Relaxed structures: P213 PtAl(111) on Pnma SrZnO2(001)

1 cell of PtAl(111) on 2 of SrZnO2(001), with [1-10] along [010]; the film is strained by −2.9% and −3.2% in the plane and +3.2% along its normal. The learned potential PET-MAD placed the film on the substrate, for up to three pairs of terminations. DFT then relaxed up to 6 Å on each side of the interface, with the rest of the substrate held and the rest of the film rigid, and the same atoms of each slab alone.

The interface (20 Al, 32 O, 20 Pt, 16 Sr and 16 Zn atoms), relaxed in r2SCAN+rVV10:
104
Lattice="-6.6658 0 0 -3.3329 -5.7911 0 0 0 50.4" pbc="T T F"
O -4.166 -1.383 7.13
O -0.833 -1.383 7.13
Zn -5.832 -1.854 7.828
Zn -2.499 -1.854 7.828
Sr -7.499 -4.907 8.083
Sr -4.166 -4.907 8.083
O -5.834 -3.349 9.129
O -2.501 -3.349 9.129
O -5.834 -0.368 9.453
O -2.501 -0.368 9.453
Sr -7.499 -1.889 10.568
Sr -4.166 -1.889 10.568
Zn -9.165 -4.686 10.691
Zn -5.832 -4.686 10.691
O -7.498 -4.298 11.667
O -4.165 -4.298 11.667
O -5.833 -1.505 12.554
O -2.5 -1.505 12.554
Sr -5.833 -4.008 13.586
Sr -2.5 -4.008 13.586
Zn -4.166 -1.185 13.571
Zn -0.833 -1.185 13.571
O -7.499 -5.501 14.841
O -4.166 -5.501 14.841
O -7.499 -2.606 15.013
O -4.166 -2.606 15.013
Zn -7.499 -4.08 16.283
Zn -4.166 -4.08 16.283
Sr -5.833 -1.112 16.268
Sr -2.5 -1.112 16.268
O -9.165 -4.4 17.3
O -5.833 -4.4 17.3
O -4.166 -1.391 18.213
O -0.833 -1.391 18.213
Sr -7.499 -4.679 19.245
Sr -4.166 -4.679 19.245
Zn -5.833 -1.711 19.23
Zn -2.5 -1.711 19.23
O -5.833 -3.185 20.5
O -2.5 -3.185 20.5
O -5.833 -0.29 20.672
O -2.5 -0.29 20.672
Zn -9.165 -4.606 21.942
Zn -5.833 -4.606 21.942
Sr -7.499 -1.783 21.927
Sr -4.166 -1.783 21.927
O -7.499 -4.286 22.959
O -4.166 -4.286 22.959
O -5.835 -1.484 23.82
O -2.5 -1.508 23.903
Sr -5.834 -3.938 24.867
Sr -2.504 -3.942 24.918
Zn -4.207 -1.114 24.852
Zn -0.795 -1.107 24.856
O -7.491 -5.439 26.099
O -4.183 -5.434 26.113
O -7.411 -2.477 26.349
O -4.253 -2.485 26.348
Sr -2.502 -1.121 27.427
Zn -7.436 -3.986 27.537
Zn -4.242 -3.985 27.564
Sr -5.823 -0.906 27.72
O -2.493 -4.251 28.227
O -5.847 -4.62 28.403
Pt -2.827 -3.003 29.974
Al -6.058 -4.83 30.139
Pt -4.423 -0.767 30.803
Pt -3.75 -5.542 30.932
Pt -6.703 -2.507 30.903
Al -8.346 -4.28 31.797
Al -4.41 -3.133 31.831
Al -2.161 -1.391 31.756
Pt -6.053 -4.838 32.76
Al -6.062 -0.985 32.935
Pt -3.351 -4.453 33.812
Pt -7.759 -2.682 33.803
Pt -3.76 -1.588 33.815
Al -7.724 -5.078 34.738
Al -5.444 -3.276 34.744
Al -1.689 -0.375 34.733
Pt -6.066 -0.982 35.634
Al -2.732 -2.91 35.837
Pt -4.415 -4.611 36.726
Pt -7.09 -3.523 36.728
Pt -3.358 -0.598 36.726
Al -8.78 -5.219 37.638
Al -5.036 -2.294 37.638
Al -1.05 -1.217 37.639
Pt -2.732 -2.913 38.525
Al -6.066 -4.84 38.735
Pt -3.737 -5.458 39.623
Pt -6.699 -2.513 39.62
Pt -4.425 -0.767 39.619
Al -8.382 -4.227 40.536
Al -4.377 -3.138 40.535
Al -2.107 -1.371 40.535
Pt -6.064 -4.844 41.319
Al -6.063 -0.984 41.715
Pt -3.412 -4.446 42.596
Pt -7.735 -2.737 42.594
Pt -3.715 -1.558 42.598
Al -7.817 -5.143 43.316
Al -5.443 -3.173 43.317
Al -1.599 -0.428 43.316

The strained slab of P213 PtAl(111) alone (20 Al and 20 Pt atoms), relaxed in r2SCAN+rVV10:
40
Lattice="-6.6658 0 0 -3.3329 -5.7911 0 0 0 26.88" pbc="T T F"
Pt -2.734 -2.931 6.792
Al -6.069 -4.857 6.888
Pt -3.777 -5.495 7.624
Pt -6.665 -2.555 7.642
Pt -4.429 -0.739 7.632
Al -8.36 -4.273 8.541
Al -4.411 -3.163 8.542
Al -2.098 -1.347 8.538
Pt -6.07 -4.851 9.544
Al -6.072 -0.993 9.651
Pt -3.357 -4.47 10.546
Pt -7.761 -2.69 10.54
Pt -3.762 -1.613 10.547
Al -7.734 -5.093 11.496
Al -5.444 -3.289 11.494
Al -1.694 -0.391 11.489
Pt -6.065 -0.997 12.377
Al -2.731 -2.925 12.58
Pt -4.414 -4.626 13.469
Pt -7.088 -3.539 13.471
Pt -3.357 -0.613 13.469
Al -8.778 -5.234 14.381
Al -5.034 -2.309 14.381
Al -1.049 -1.232 14.382
Pt -2.731 -2.929 15.268
Al -6.065 -4.855 15.478
Pt -3.736 -5.473 16.366
Pt -6.698 -2.528 16.363
Pt -4.424 -0.782 16.362
Al -8.381 -4.242 17.279
Al -4.375 -3.153 17.278
Al -2.105 -1.386 17.278
Pt -6.063 -4.859 18.061
Al -6.062 -0.999 18.458
Pt -3.411 -4.462 19.339
Pt -7.734 -2.752 19.337
Pt -3.714 -1.573 19.341
Al -7.816 -5.159 20.059
Al -5.442 -3.189 20.06
Al -1.598 -0.443 20.059

The interface (20 Al, 32 O, 20 Pt, 16 Sr and 16 Zn atoms), relaxed in r2SCAN+rVV10:
104
Lattice="-6.6658 0 0 -3.3329 -5.7911 0 0 0 50.4" pbc="T T F"
O -4.166 -1.383 6.964
O -0.833 -1.383 6.964
Zn -5.832 -1.854 7.662
Zn -2.499 -1.854 7.662
Sr -7.499 -4.907 7.917
Sr -4.166 -4.907 7.917
O -5.834 -3.349 8.963
O -2.501 -3.349 8.963
O -5.834 -0.368 9.287
O -2.501 -0.368 9.287
Sr -7.499 -1.889 10.402
Sr -4.166 -1.889 10.402
Zn -9.165 -4.686 10.525
Zn -5.832 -4.686 10.525
O -7.498 -4.298 11.501
O -4.165 -4.298 11.501
O -5.833 -1.505 12.388
O -2.5 -1.505 12.388
Sr -5.833 -4.008 13.42
Sr -2.5 -4.008 13.42
Zn -4.166 -1.185 13.406
Zn -0.833 -1.185 13.406
O -7.499 -5.501 14.675
O -4.166 -5.501 14.675
O -7.499 -2.606 14.848
O -4.166 -2.606 14.848
Zn -7.499 -4.08 16.117
Zn -4.166 -4.08 16.117
Sr -5.833 -1.112 16.103
Sr -2.5 -1.112 16.103
O -9.165 -4.4 17.134
O -5.833 -4.4 17.134
O -4.166 -1.391 18.047
O -0.833 -1.391 18.047
Sr -7.499 -4.679 19.079
Sr -4.166 -4.679 19.079
Zn -5.833 -1.711 19.065
Zn -2.5 -1.711 19.065
O -5.833 -3.185 20.334
O -2.5 -3.185 20.334
O -5.833 -0.29 20.506
O -2.5 -0.29 20.506
Zn -9.165 -4.606 21.776
Zn -5.833 -4.606 21.776
Sr -7.499 -1.783 21.762
Sr -4.166 -1.783 21.762
O -7.499 -4.286 22.793
O -4.166 -4.286 22.793
O -5.835 -1.499 23.696
O -2.508 -1.458 23.676
Sr -2.503 -3.913 24.678
Zn -4.175 -1.073 24.683
Zn -0.836 -1.091 24.674
Sr -5.846 -3.911 24.793
O -4.145 -5.42 25.927
O -7.547 -5.412 25.961
O -7.561 -2.467 26.169
O -4.113 -2.454 26.169
Sr -2.492 -0.902 27.331
Zn -3.99 -3.966 27.359
Zn -7.714 -3.939 27.435
Sr -5.839 -1.105 27.439
O -5.835 -4.14 27.936
O -9.215 -4.6 28.373
Al -5.856 -3.9 29.662
Pt -3.461 -3.287 30.317
Pt -7.497 -2.142 30.341
Pt -3.135 -0.455 30.462
Al -4.118 -5.587 31.192
Al -8.094 -4.513 31.217
Al -5.207 -1.628 31.184
Pt -5.797 -3.926 32.252
Al -2.484 -2.018 32.392
Pt -3.078 -4.328 33.241
Pt -6.831 -1.381 33.247
Pt -4.16 -0.312 33.289
Al -5.175 -5.502 34.191
Al -7.468 -3.689 34.185
Al -4.77 -2.607 34.197
Pt -2.475 -2.007 35.094
Al -5.813 -0.076 35.284
Pt -6.838 -5.253 36.174
Pt -4.163 -4.166 36.172
Pt -6.439 -2.388 36.173
Al -8.528 -3.558 37.084
Al -4.131 -1.769 37.085
Al -1.451 -0.692 37.084
Pt -5.814 -0.074 37.981
Al -5.813 -3.937 38.185
Pt -3.496 -3.322 39.066
Pt -7.5 -2.228 39.062
Pt -3.111 -0.462 39.064
Al -4.128 -5.631 39.982
Al -8.121 -4.553 39.982
Al -5.193 -1.622 39.98
Pt -5.812 -3.933 40.822
Al -2.479 -2.005 41.047
Pt -3.17 -4.369 41.986
Pt -6.755 -1.421 41.986
Pt -4.174 -0.222 41.986
Al -5.165 -5.533 42.869
Al -7.51 -3.697 42.868
Al -4.755 -2.576 42.87
Pt -2.477 -2.008 43.475

The strained slab of P213 PtAl(111) alone (20 Al and 20 Pt atoms), relaxed in r2SCAN+rVV10:
40
Lattice="-6.6658 0 0 -3.3329 -5.7911 0 0 0 26.88" pbc="T T F"
Al -5.84 -3.9 6.533
Pt -3.529 -3.259 7.287
Pt -7.54 -2.21 7.293
Pt -3.111 -0.429 7.295
Al -4.136 -5.572 8.043
Al -8.139 -4.538 8.038
Al -5.241 -1.576 8.042
Pt -5.84 -3.888 9.146
Al -2.501 -1.966 9.279
Pt -3.116 -4.287 10.124
Pt -6.854 -1.334 10.122
Pt -4.198 -0.268 10.126
Al -5.208 -5.458 11.069
Al -7.501 -3.657 11.073
Al -4.799 -2.566 11.073
Pt -2.503 -1.962 11.954
Al -5.836 -0.038 12.158
Pt -6.86 -5.215 13.049
Pt -4.186 -4.128 13.047
Pt -6.462 -2.349 13.047
Al -8.55 -3.52 13.959
Al -4.154 -1.731 13.96
Al -1.473 -0.654 13.959
Pt -5.837 -0.035 14.856
Al -5.836 -3.898 15.06
Pt -3.518 -3.284 15.941
Pt -7.523 -2.189 15.937
Pt -3.133 -0.424 15.939
Al -4.15 -5.593 16.857
Al -8.144 -4.515 16.857
Al -5.216 -1.584 16.855
Pt -5.835 -3.895 17.697
Al -2.501 -1.967 17.922
Pt -3.193 -4.33 18.861
Pt -6.777 -1.383 18.861
Pt -4.196 -0.184 18.86
Al -5.187 -5.495 19.744
Al -7.533 -3.659 19.742
Al -4.778 -2.538 19.745
Pt -2.5 -1.97 20.35

The interface (20 Al, 32 O, 20 Pt, 16 Sr and 16 Zn atoms), relaxed in r2SCAN+rVV10:
104
Lattice="-6.6658 0 0 -3.3329 -5.7911 0 0 0 50.4" pbc="T T F"
O -4.166 -1.383 6.937
O -0.833 -1.383 6.937
Zn -5.832 -1.854 7.635
Zn -2.499 -1.854 7.635
Sr -7.499 -4.907 7.89
Sr -4.166 -4.907 7.89
O -5.834 -3.349 8.936
O -2.501 -3.349 8.936
O -5.834 -0.368 9.26
O -2.501 -0.368 9.26
Sr -7.499 -1.889 10.375
Sr -4.166 -1.889 10.375
Zn -9.165 -4.686 10.498
Zn -5.832 -4.686 10.498
O -7.498 -4.298 11.474
O -4.165 -4.298 11.474
O -5.833 -1.505 12.361
O -2.5 -1.505 12.361
Sr -5.833 -4.008 13.393
Sr -2.5 -4.008 13.393
Zn -4.166 -1.185 13.378
Zn -0.833 -1.185 13.378
O -7.499 -5.501 14.648
O -4.166 -5.501 14.648
O -7.499 -2.606 14.82
O -4.166 -2.606 14.82
Zn -7.499 -4.08 16.09
Zn -4.166 -4.08 16.09
Sr -5.833 -1.112 16.076
Sr -2.5 -1.112 16.076
O -9.165 -4.4 17.107
O -5.833 -4.4 17.107
O -4.166 -1.391 18.02
O -0.833 -1.391 18.02
Zn -5.833 -1.711 19.037
Zn -2.5 -1.711 19.037
Sr -7.499 -4.679 19.052
Sr -4.166 -4.679 19.052
O -5.833 -3.185 20.307
O -2.5 -3.185 20.307
O -5.833 -0.29 20.479
O -2.5 -0.29 20.479
Zn -9.165 -4.606 21.749
Zn -5.833 -4.606 21.749
Sr -7.499 -1.783 21.735
Sr -4.166 -1.783 21.735
O -7.499 -4.286 22.766
O -4.166 -4.286 22.766
O -2.503 -1.5 23.646
O -5.837 -1.544 23.698
Sr -5.839 -3.995 24.716
Sr -2.498 -4.005 24.686
Zn -4.158 -1.162 24.667
Zn -0.851 -1.185 24.674
O -7.509 -5.491 25.934
O -4.164 -5.499 25.907
O -4.081 -2.565 26.128
O -7.605 -2.581 26.169
Sr -2.512 -0.894 27.318
Zn -7.605 -4.085 27.449
Zn -4.068 -4.072 27.356
Sr -5.835 -1.394 27.37
O -5.82 -4.12 28.098
O -9.196 -4.845 28.242
Al -2.738 -4.734 30.019
Pt -4.924 -3.615 30.222
Pt -2.326 -2.292 30.153
Pt -4.601 -0.834 30.312
Al -6.734 -1.885 30.946
Al -2.292 -0.005 30.935
Pt -7.457 -4.197 31.738
Al -4 -2.367 32.139
Pt -4.705 -4.627 32.975
Pt -1.718 -1.681 32.997
Pt -5.75 -0.587 32.982
Al -6.786 -5.771 33.805
Al -2.359 -3.999 33.825
Al -6.346 -2.92 33.829
Pt -4.037 -2.296 34.764
Al -0.705 -0.366 34.965
Pt -8.396 -5.546 35.841
Pt -5.722 -4.459 35.84
Pt -7.997 -2.68 35.84
Al -3.42 -3.851 36.752
Al -5.689 -2.062 36.753
Al -3.009 -0.985 36.751
Pt -0.707 -0.367 37.649
Al -7.371 -4.229 37.852
Pt -5.053 -3.619 38.741
Pt -2.39 -2.518 38.738
Pt -4.672 -0.754 38.738
Al -3.012 -4.838 39.634
Al -6.746 -1.92 39.633
Al -2.36 -0.135 39.636
Pt -7.369 -4.226 40.482
Al -4.04 -2.299 40.738
Pt -5.71 -0.52 41.647
Pt -4.732 -4.639 41.659
Pt -1.665 -1.727 41.653
Al -2.352 -3.957 42.572
Al -6.317 -2.929 42.572
Al -3.445 -0.001 42.573
Pt -4.04 -2.294 43.207
Al -0.696 -0.37 43.535

The strained slab of P213 PtAl(111) alone (20 Al and 20 Pt atoms), relaxed in r2SCAN+rVV10:
40
Lattice="-6.6658 0 0 -3.3329 -5.7911 0 0 0 26.88" pbc="T T F"
Pt -4.984 -3.667 6.804
Pt -2.455 -2.529 6.796
Pt -4.699 -0.907 6.792
Al -2.971 -4.942 7.381
Al -6.806 -2.011 7.391
Al -2.359 -0.148 7.381
Pt -7.378 -4.3 8.328
Al -4.046 -2.365 8.691
Pt -4.675 -4.707 9.537
Pt -1.712 -1.742 9.537
Pt -5.752 -0.645 9.531
Al -2.351 -4.053 10.389
Al -6.347 -2.991 10.385
Al -3.438 -0.049 10.389
Pt -4.045 -2.363 11.31
Al -0.711 -0.438 11.524
Pt -8.4 -5.615 12.4
Pt -5.726 -4.527 12.398
Pt -8.002 -2.749 12.398
Al -3.424 -3.919 13.31
Al -5.694 -2.13 13.311
Al -3.013 -1.053 13.31
Pt -0.711 -0.435 14.207
Al -7.376 -4.298 14.411
Pt -5.058 -3.687 15.299
Pt -2.394 -2.586 15.297
Pt -4.677 -0.822 15.296
Al -3.016 -4.906 16.193
Al -6.75 -1.988 16.191
Al -2.364 -0.203 16.195
Pt -7.374 -4.294 17.04
Al -4.044 -2.367 17.297
Pt -4.736 -4.708 18.217
Pt -1.67 -1.796 18.211
Pt -5.715 -0.588 18.205
Al -2.356 -4.026 19.13
Al -6.322 -2.997 19.131
Al -3.449 -0.069 19.131
Pt -4.044 -2.362 19.766
Al -0.7 -0.439 20.094
